Relaxed structures: P63/m Si3N4(10-10) on Pnma CaH2(011)

2 cells of Si3N4(10-10) on 1 of CaH2(011), with [0001] along [100]; the film is strained by +1.4% and +0.5% in the plane and −0.5% along its normal. The learned potential PET-MAD placed the film on the substrate, for up to three pairs of terminations. DFT then relaxed up to 6 Å on each side of the interface, with the rest of the substrate held and the rest of the film rigid, and the same atoms of each slab alone.

The interface (24 Ca, 48 H, 48 N and 36 Si atoms), relaxed in r2SCAN+rVV10:
156
Lattice="5.8846 0 0 0 7.6349 0 0 0 51.2" pbc="T T F"
H 5.413 2.23 6.691
H 3.401 6.04 6.695
H 2.017 0.599 7.172
H 0.926 4.416 7.17
Ca 4.273 0.44 7.423
Ca 4.554 4.259 7.423
Ca 1.358 2.46 8.187
Ca 1.585 6.278 8.187
H 3.586 2.398 8.316
H 5.243 6.22 8.315
H 0.002 0.917 9.236
H 2.94 4.734 9.229
H 3.139 0.016 9.589
H 5.687 3.834 9.583
H 2.047 2.345 10.357
H 0.897 6.162 10.356
Ca 4.296 2.132 10.488
Ca 4.53 5.95 10.489
Ca 1.392 0.461 11.341
Ca 1.551 4.279 11.342
H 5.027 0.241 11.511
H 3.801 4.057 11.51
H 0.158 2.591 12.254
H 2.784 6.408 12.254
H 3.101 1.701 12.72
H 5.726 5.518 12.72
H 0.845 0.217 13.498
H 2.097 4.034 13.498
Ca 4.352 3.793 13.624
Ca 4.475 7.61 13.624
Ca 1.41 2.143 14.489
Ca 1.533 5.96 14.489
H 5.04 1.901 14.615
H 3.787 5.719 14.615
H 2.784 0.417 15.393
H 0.158 4.235 15.393
H 3.101 3.345 15.859
H 5.726 7.162 15.859
H 0.845 1.861 16.636
H 2.097 5.678 16.636
Ca 4.475 1.619 16.763
Ca 4.352 5.437 16.763
Ca 1.41 3.787 17.627
Ca 1.533 7.604 17.627
H 5.04 3.545 17.753
H 3.787 7.363 17.753
H 2.784 2.061 18.531
H 0.158 5.879 18.531
H 5.726 1.171 18.997
H 3.101 4.989 18.997
Ca 4.496 3.245 19.849
H 0.888 3.504 19.76
H 2.002 7.33 19.829
Ca 4.323 7.081 19.889
H 5.138 5.222 20.807
Ca 1.481 5.355 20.811
H 3.749 1.347 20.863
Ca 1.518 1.671 20.861
H 2.959 3.683 21.53
H 5.577 2.818 21.86
H 3.133 6.657 22.017
H 0.03 7.429 22.084
Ca 4.58 4.875 22.856
Ca 4.282 1.318 22.971
H 2.038 1.365 23.055
H 0.944 5.089 23.209
Ca 1.522 7.064 23.947
H 4.186 3.114 24.099
H 3.327 5.914 24.379
H 5.601 0.568 25.087
H 2.863 0.683 25.154
Ca 2.62 4.023 25.355
Si 2.742 0.486 26.672
Si 5.642 0.464 26.659
N 1.256 7.253 26.904
N 1.183 4.455 27.01
N 4.137 4.467 27.002
N 4.186 7.296 27.062
N 2.687 2.113 27.193
N 5.643 2.045 27.256
Si 1.194 2.949 27.726
Si 4.189 2.962 27.707
Si 1.225 5.787 28.006
Si 4.172 5.792 28.014
N 2.69 5.937 28.963
N 5.65 5.93 28.964
N 1.225 3.009 29.447
N 4.171 3.011 29.438
Si 2.7 3.068 30.373
Si 5.638 3.064 30.379
Si 2.695 6.068 30.695
Si 5.641 6.067 30.697
N 4.168 6.895 31.147
N 1.226 6.895 31.153
N 2.698 1.654 31.371
N 5.639 1.653 31.375
N 2.698 4.469 31.384
N 5.638 4.468 31.385
Si 1.226 0.848 31.849
Si 4.168 0.848 31.849
Si 2.697 4.258 33.111
Si 5.639 4.258 33.111
N 1.227 0.647 33.567
N 4.169 0.647 33.567
N 1.226 3.457 33.607
N 4.169 3.457 33.607
N 2.697 5.856 33.792
N 5.639 5.856 33.792
Si 1.226 6.687 34.235
Si 4.168 6.687 34.235
Si 1.225 2.034 34.604
Si 4.168 2.034 34.604
N 2.696 2.059 35.541
N 5.639 2.059 35.541
N 1.225 6.859 35.961
N 4.167 6.859 35.961
Si 2.696 6.889 36.897
Si 5.638 6.889 36.897
Si 2.695 2.235 37.265
Si 5.638 2.235 37.265
N 1.224 3.07 37.705
N 4.166 3.07 37.705
N 2.696 0.64 37.936
N 5.638 0.64 37.936
N 2.697 5.467 37.899
N 5.639 5.467 37.899
Si 1.226 4.665 38.392
Si 4.168 4.665 38.392
Si 2.697 0.44 39.654
Si 5.639 0.44 39.654
N 1.226 4.458 40.118
N 4.169 4.458 40.118
N 1.226 7.279 40.139
N 4.168 7.279 40.139
N 2.696 2.029 40.346
N 5.639 2.029 40.346
Si 1.225 2.859 40.784
Si 4.167 2.859 40.784
Si 1.225 5.862 41.134
Si 4.167 5.862 41.134
N 2.696 5.921 42.061
N 5.638 5.921 42.061
N 1.225 2.976 42.523
N 4.167 2.976 42.523
Si 2.696 3.246 43.471
Si 5.639 3.246 43.471
Si 2.695 5.944 43.819
Si 5.638 5.944 43.819
N 1.224 6.89 44.203
N 4.166 6.89 44.203
Si 1.226 0.884 44.315
Si 4.168 0.884 44.315
N 2.697 1.669 44.401
N 5.639 1.669 44.401
N 2.692 4.482 44.523
N 5.635 4.482 44.523

The strained slab of P63/m Si3N4(10-10) alone (48 N and 36 Si atoms), relaxed in r2SCAN+rVV10:
84
Lattice="5.8846 0 0 0 7.6349 0 0 0 30.72" pbc="T T F"
N 1.262 4.197 6.595
N 4.127 4.197 6.595
N 1.198 7.054 6.581
N 4.19 7.054 6.581
Si 5.637 0.231 6.671
N 5.637 1.833 7.008
Si 2.694 0.042 7.135
N 2.694 1.726 7.144
Si 1.243 2.758 7.353
Si 4.145 2.758 7.353
Si 1.171 5.513 7.517
Si 4.218 5.513 7.517
N 2.695 6.101 8.429
N 5.637 5.785 8.545
N 1.219 2.983 9.094
N 4.17 2.983 9.094
Si 2.694 3.047 9.988
Si 5.637 3.059 9.996
Si 5.637 6.037 10.264
Si 2.694 6.089 10.256
N 1.218 6.907 10.69
N 4.17 6.907 10.69
N 2.694 1.647 10.999
N 5.637 1.65 11.002
N 2.694 4.492 10.955
N 5.637 4.47 10.999
Si 1.223 0.844 11.444
Si 4.165 0.844 11.444
Si 2.694 4.254 12.707
Si 5.637 4.254 12.707
N 1.224 0.644 13.162
N 4.166 0.644 13.162
N 1.224 3.453 13.202
N 4.166 3.453 13.202
N 2.694 5.852 13.387
N 5.637 5.852 13.387
Si 1.223 6.684 13.831
Si 4.165 6.684 13.831
Si 1.222 2.03 14.2
Si 4.165 2.03 14.2
N 2.694 2.055 15.137
N 5.636 2.055 15.137
N 1.222 6.855 15.556
N 4.164 6.855 15.556
Si 2.693 6.885 16.493
Si 5.636 6.885 16.493
Si 2.693 2.232 16.861
Si 5.635 2.232 16.861
N 1.221 3.066 17.301
N 4.164 3.066 17.301
N 2.693 0.636 17.531
N 5.635 0.636 17.531
N 2.694 5.463 17.494
N 5.636 5.463 17.494
Si 1.223 4.661 17.987
Si 4.165 4.661 17.987
Si 2.694 0.436 19.25
Si 5.637 0.436 19.25
N 1.224 4.455 19.714
N 4.166 4.455 19.714
N 1.223 7.275 19.735
N 4.166 7.275 19.735
N 2.694 2.026 19.942
N 5.636 2.026 19.942
Si 1.222 2.855 20.38
Si 4.165 2.855 20.38
Si 1.222 5.859 20.729
Si 4.165 5.859 20.729
N 2.693 5.918 21.657
N 5.636 5.918 21.657
N 1.222 2.972 22.119
N 4.164 2.972 22.119
Si 2.693 3.243 23.067
Si 5.636 3.243 23.067
Si 2.693 5.94 23.414
Si 5.635 5.94 23.414
N 1.221 6.886 23.799
N 4.164 6.886 23.799
Si 1.223 0.88 23.91
Si 4.165 0.88 23.91
N 2.694 1.665 23.997
N 5.636 1.665 23.997
N 2.689 4.478 24.119
N 5.632 4.478 24.119
